Relaxed structures from a DFT study of C on P's site at the coherent twin boundary on (111) in InP (F-43m); a rotation twin

They can include metastable forms, forms that only their symmetry keeps from distorting, and reference structures, such as a clean host or a free molecule. Many lattices were held, and may come from another functional. Learned potentials proposed many of the starting structures, and made any amorphous part.

A periodic cell with the fault and a point defect at one site (1 C, 120 In and 119 P atoms, charge -1), relaxed in r2SCAN:
240
Lattice="12.6145 -7.283 0 0 14.566 0 0 0 34.3467" pbc="T T T"
In 8.411 0.001 0.001
In 4.206 7.284 0.001
P 6.309 -3.64 2.573
P 10.514 -3.639 2.572
P 0.001 0.002 2.572
P 4.206 0.001 2.572
P 8.411 0.002 2.578
P 2.103 3.644 2.572
P 6.308 3.643 2.573
P 10.513 3.644 2.572
P 0.001 7.286 2.573
P 4.206 7.285 2.578
P 8.411 7.285 2.572
P 2.104 10.927 2.572
In 8.412 -4.854 3.438
In 2.104 -1.212 3.437
In 6.307 -1.213 3.44
In 10.515 -1.213 3.44
In 0.002 2.43 3.437
In 4.205 2.429 3.438
In 8.411 2.432 3.44
In 2.102 6.07 3.44
In 6.31 6.07 3.44
In 10.513 6.071 3.438
In 0.002 9.714 3.438
In 4.206 9.714 3.44
P 8.413 -4.855 6.011
P 2.103 -1.211 6.01
P 6.305 -1.214 6.013
P 10.517 -1.214 6.014
P 0.001 2.428 6.01
P 4.204 2.428 6.01
P 8.411 2.434 6.013
P 2.1 6.069 6.014
P 6.313 6.069 6.014
P 10.515 6.072 6.01
P 0.001 9.716 6.01
P 4.206 9.717 6.013
In 10.516 -6.068 6.887
In 4.2 -2.422 6.895
In 8.411 -2.426 6.879
In 2.101 1.214 6.886
In 6.309 1.216 6.879
In 10.514 1.216 6.879
In 0.001 4.85 6.895
In 4.207 4.857 6.879
In 8.417 4.861 6.895
In 2.104 8.499 6.879
In 6.309 8.499 6.879
In 0.002 12.144 6.887
P 10.516 -6.069 9.463
P 4.188 -2.416 9.475
P 8.408 -2.427 9.456
P 2.101 1.214 9.463
P 6.309 1.218 9.456
P 10.515 1.214 9.456
P 0.001 4.836 9.475
P 4.209 4.856 9.456
P 8.429 4.868 9.475
P 2.101 8.497 9.456
P 6.308 8.501 9.456
P 0.001 12.143 9.463
In 8.412 -4.855 10.325
In 6.305 -1.211 10.319
In 10.514 -1.216 10.319
In 4.204 2.428 10.325
In 8.413 2.432 10.319
In 2.102 6.067 10.319
In 6.312 6.072 10.319
In 0.001 9.714 10.325
In 4.203 9.715 10.319
In 2.083 -1.201 10.366
In 0.001 2.406 10.366
In 10.533 6.083 10.366
P 8.42 -4.86 12.891
P 2.052 -1.184 12.935
P 6.305 -1.212 12.888
P 10.512 -1.215 12.888
P 0 2.369 12.935
P 4.195 2.423 12.891
P 8.412 2.43 12.888
P 2.102 6.067 12.888
P 6.31 6.071 12.888
P 10.564 6.1 12.936
P 0 9.723 12.891
P 4.203 9.713 12.888
In 6.316 -3.646 13.738
In 8.409 0.001 13.748
In 6.299 3.637 13.738
In 0 7.293 13.738
In 4.205 7.283 13.748
In 10.533 -3.646 13.754
In 4.19 -0.015 13.754
In 2.081 3.637 13.754
In 10.506 3.663 13.754
In 8.425 7.268 13.754
In 2.109 10.946 13.754
In 0 0.001 14.069
P 10.536 -3.712 16.321
P 6.312 -3.645 16.311
P 4.132 0.013 16.321
P 8.409 0 16.321
P 2.077 3.571 16.321
P 6.301 3.638 16.311
P 10.56 3.697 16.321
P 0 7.289 16.311
P 4.204 7.282 16.321
P 8.481 7.296 16.322
P 2.054 10.98 16.321
C -0.001 14.565 16.31
In 1.833 1.058 17.049
In 10.779 8.341 17.05
In -0.001 12.447 17.05
In 8.443 -2.456 17.149
In 6.266 1.198 17.149
In 10.519 1.256 17.149
In -0.001 4.845 17.139
In 4.17 4.827 17.149
In 8.417 4.859 17.139
In 2.094 8.539 17.149
In 6.347 8.481 17.15
In 4.195 12.142 17.139
P 8.414 -2.432 19.729
P 2.076 1.197 19.661
P 6.301 1.209 19.729
P 10.511 1.218 19.729
P -0.001 4.844 19.727
P 4.199 4.85 19.729
P 8.417 4.858 19.727
P 2.101 8.501 19.729
P 6.311 8.492 19.73
P 10.537 8.48 19.662
P 4.195 12.141 19.727
P -0.001 12.166 19.662
In 4.17 2.406 20.541
In -0.001 9.748 20.541
In 8.442 9.689 20.541
In 6.303 -1.223 20.574
In 10.518 -1.215 20.574
In -0.001 2.403 20.573
In 8.404 2.432 20.575
In 2.094 6.068 20.574
In 6.309 6.06 20.574
In 10.53 6.079 20.573
In 4.208 9.715 20.575
In 2.082 13.362 20.573
P 4.195 2.42 23.135
P -0.001 9.719 23.135
P 8.417 9.703 23.135
P 12.613 -4.858 23.157
P 6.307 -1.218 23.158
P 10.512 -1.214 23.158
P 8.407 2.426 23.158
P 2.1 6.068 23.158
P 6.305 6.065 23.158
P 10.512 6.068 23.158
P 4.205 9.709 23.158
P 2.1 13.351 23.157
In 10.511 -3.645 24.013
In 4.202 -0.001 24.013
In 8.408 -0.003 24.014
In 12.613 0.009 24.007
In 2.101 3.638 24.013
In 6.296 3.634 24.007
In 10.512 3.64 24.013
In 4.204 7.281 24.014
In 8.41 7.282 24.013
In 12.613 7.281 24.019
In 2.099 10.923 24.013
In 6.316 10.917 24.007
P 10.511 -3.643 26.603
P 4.205 -0.001 26.603
P 8.409 -0.001 26.604
P 2.102 3.64 26.603
P 6.303 3.638 26.599
P 10.511 3.639 26.603
P -0.001 7.285 26.599
P 4.204 7.281 26.604
P 8.409 7.282 26.603
P 2.102 10.922 26.603
P 6.31 10.921 26.599
P -0.001 14.565 26.609
In 6.307 -1.217 27.458
In 10.513 -1.214 27.458
In 0 2.428 27.46
In 4.204 2.426 27.462
In 8.407 2.427 27.458
In 2.101 6.069 27.458
In 6.306 6.066 27.458
In 10.511 6.067 27.46
In 0 9.71 27.463
In 4.206 9.71 27.458
In 8.41 9.709 27.463
In 2.103 13.35 27.46
P 8.41 -4.856 30.043
P 2.103 -1.215 30.041
P 6.307 -1.215 30.039
P 10.513 -1.214 30.039
P 0 2.428 30.041
P 4.205 2.427 30.042
P 8.409 2.428 30.039
P 2.102 6.069 30.039
P 6.307 6.068 30.039
P 10.512 6.069 30.041
P 0 9.71 30.042
P 4.206 9.71 30.039
In 10.513 -6.07 30.901
In 4.206 -2.428 30.901
In 8.41 -2.427 30.901
In 2.102 1.213 30.901
In 6.308 1.213 30.901
In 10.511 1.213 30.901
In 0 4.856 30.901
In 4.205 4.856 30.901
In 8.409 4.855 30.901
In 2.104 8.496 30.901
In 6.307 8.496 30.901
In 0 12.139 30.901
P 10.513 -6.068 33.48
P 4.206 -2.427 33.48
P 8.411 -2.426 33.48
P 2.103 1.215 33.48
P 6.309 1.214 33.48
P 10.512 1.214 33.48
P 0.001 4.857 33.48
P 4.206 4.857 33.48
P 8.41 4.856 33.48
P 2.104 8.497 33.48
P 6.307 8.497 33.48
P 0.001 12.139 33.48
In 6.309 -3.641 34.343
In 10.513 -3.64 34.343
In 0.001 0.001 34.343
In 4.206 0.001 34.342
In 2.103 3.643 34.343
In 6.308 3.642 34.343
In 10.513 3.642 34.343
In 0.001 7.285 34.343
In 8.41 7.284 34.343
In 2.104 10.925 34.343
